Relaxed surfaces of BaFe8CoSi4 (I4/mcm)

Miller indices refer to the conventional cell with roughly a = 8.1 Å, c = 11.8 Å. A slab's termination, or an adsorbate's site, needn't be the most stable one. Unless it was free, the lattice is the bulk crystal's, which may come from another functional.

A (001) slab with Ba5CoFe4Si4 beyond the crystal's formula (Ba12Co8Fe60Si32, net moment 172.8 μB), relaxed in r2SCAN:
112
Lattice="8.1631 0 0 0 16.3262 0 0 0 27.6485" pbc="T T F"
Ba 4.085 4.088 7.863
Ba 0.033 8.255 7.931
Ba 8.132 16.228 7.91
Ba 4.083 12.234 7.961
Fe 4.986 0.911 8.953
Fe 0.932 3.145 8.953
Fe 7.236 5.016 8.967
Fe 3.184 7.254 8.975
Fe 5.009 9.074 9.004
Fe 3.15 15.4 8.981
Si 2.609 1.454 9.465
Si 6.702 2.603 9.463
Si 1.47 5.562 9.481
Si 5.557 6.706 9.483
Si 2.665 9.599 9.622
Si 6.64 10.744 9.587
Si 1.516 13.734 9.577
Si 5.5 14.885 9.6
Co 8.161 12.239 10.559
Fe 4.589 2.386 10.846
Fe 2.331 11.715 10.848
Fe 5.828 12.771 10.844
Fe 7.641 14.592 10.843
Fe 6.502 0.493 10.884
Fe 0.502 1.675 10.858
Fe 2.425 3.585 10.857
Co 0.003 4.079 10.918
Fe 5.743 4.576 10.864
Fe 3.58 5.781 10.87
Fe 7.667 6.49 10.872
Fe 1.67 7.667 10.908
Fe 6.503 8.661 10.895
Fe 0.518 9.888 10.86
Fe 4.567 10.624 10.928
Fe 3.593 13.859 10.907
Fe 1.648 15.826 10.87
Co 4.104 8.171 11.01
Co 4.057 16.317 10.965
Si 2.618 1.455 12.219
Si 6.708 2.614 12.21
Si 1.46 5.543 12.211
Si 5.547 6.707 12.247
Si 6.714 10.809 12.168
Si 1.442 13.683 12.162
Si 5.537 14.861 12.231
Si 2.625 9.626 12.26
Fe 0.897 11.34 12.878
Fe 7.257 13.152 12.885
Fe 5.015 0.927 12.983
Fe 0.939 3.152 12.962
Fe 7.238 5.002 12.952
Fe 3.139 7.23 13.026
Fe 5.03 9.122 13.031
Fe 3.14 15.372 12.994
Ba 4.084 4.088 13.826
Ba 0.002 8.167 13.827
Ba 4.08 12.241 13.822
Ba 8.16 16.319 13.822
Fe 7.215 11.286 14.617
Fe 0.943 13.178 14.623
Fe 3.142 0.93 14.686
Fe 7.229 3.155 14.665
Fe 0.942 5.036 14.655
Fe 5.007 15.406 14.696
Fe 4.987 7.256 14.763
Fe 3.184 9.068 14.77
Si 5.537 1.468 15.438
Si 1.463 2.627 15.429
Si 6.708 5.546 15.418
Si 1.456 10.782 15.389
Si 6.698 13.701 15.401
Si 2.622 14.865 15.438
Si 2.64 6.724 15.486
Si 5.531 9.598 15.48
Co 8.141 12.237 16.638
Co 4.079 0.003 16.73
Co 0.024 4.091 16.684
Fe 0.489 6.549 16.741
Fe 7.677 9.784 16.72
Fe 2.411 12.74 16.74
Fe 1.656 0.497 16.791
Fe 7.656 1.695 16.802
Fe 3.58 2.406 16.79
Fe 5.742 3.589 16.765
Fe 2.433 4.582 16.778
Fe 4.604 5.816 16.806
Fe 6.416 7.637 16.804
Fe 1.75 8.693 16.8
Fe 3.564 10.52 16.789
Fe 5.741 11.747 16.753
Fe 4.578 13.917 16.777
Fe 0.502 14.627 16.779
Fe 6.502 15.831 16.784
Co 4.084 8.168 17.089
Si 6.744 5.523 18.048
Si 1.416 10.809 18.026
Si 2.565 6.673 18.072
Si 5.605 9.664 18.062
Si 5.543 1.479 18.185
Si 1.473 2.628 18.184
Si 6.687 13.702 18.166
Si 2.612 14.846 18.168
Fe 7.236 11.334 18.644
Fe 3.149 0.937 18.695
Fe 7.258 3.17 18.696
Fe 0.932 5.007 18.668
Fe 0.897 13.154 18.674
Fe 5.009 15.391 18.682
Ba 4.112 4.179 19.739
Ba 8.161 8.174 19.687
Ba 4.049 12.153 19.718
Ba 8.16 16.32 19.785

A (001) slab with Ba3CoSi12 beyond the crystal's formula (Ba6Co4Fe24Si24, net moment 62 μB), relaxed in r2SCAN:
58
Lattice="8.1631 0 0 0 8.1631 0 0 0 27.6485" pbc="T T F"
Ba 0 0 7.906
Ba 4.082 4.082 7.906
Si 5.035 0.953 8.847
Si 0.953 3.128 8.847
Si 7.21 5.035 8.847
Si 3.128 7.21 8.847
Si 2.645 1.437 9.671
Si 6.727 2.645 9.671
Si 1.437 5.518 9.671
Si 5.518 6.727 9.671
Co 4.082 0 10.876
Fe 6.485 0.517 10.884
Fe 0.517 1.678 10.884
Fe 4.599 2.404 10.884
Fe 2.404 3.564 10.884
Co 0 4.082 10.876
Fe 5.76 4.599 10.884
Fe 3.564 5.76 10.884
Fe 7.646 6.485 10.884
Fe 1.678 7.646 10.884
Si 2.637 1.445 12.238
Si 6.719 2.637 12.238
Si 1.445 5.526 12.238
Si 5.526 6.719 12.238
Fe 5.017 0.936 12.97
Fe 0.936 3.146 12.97
Fe 7.227 5.017 12.97
Fe 3.146 7.227 12.97
Ba 0 0 13.824
Ba 4.082 4.082 13.824
Fe 3.146 0.936 14.678
Fe 7.227 3.146 14.678
Fe 0.936 5.017 14.678
Fe 5.017 7.227 14.678
Si 5.526 1.445 15.411
Si 1.445 2.637 15.411
Si 6.719 5.526 15.411
Si 2.637 6.719 15.411
Co 4.082 0 16.772
Fe 1.678 0.517 16.764
Fe 7.646 1.678 16.764
Fe 3.564 2.404 16.764
Fe 5.76 3.564 16.764
Co 0 4.082 16.772
Fe 2.404 4.599 16.764
Fe 4.599 5.76 16.764
Fe 0.517 6.485 16.764
Fe 6.485 7.646 16.764
Si 5.518 1.437 17.978
Si 1.437 2.645 17.978
Si 6.727 5.518 17.978
Si 2.645 6.727 17.978
Si 3.128 0.953 18.802
Si 7.21 3.128 18.802
Si 0.953 5.035 18.802
Si 5.035 7.21 18.802
Ba 0 0 19.743
Ba 4.082 4.082 19.743
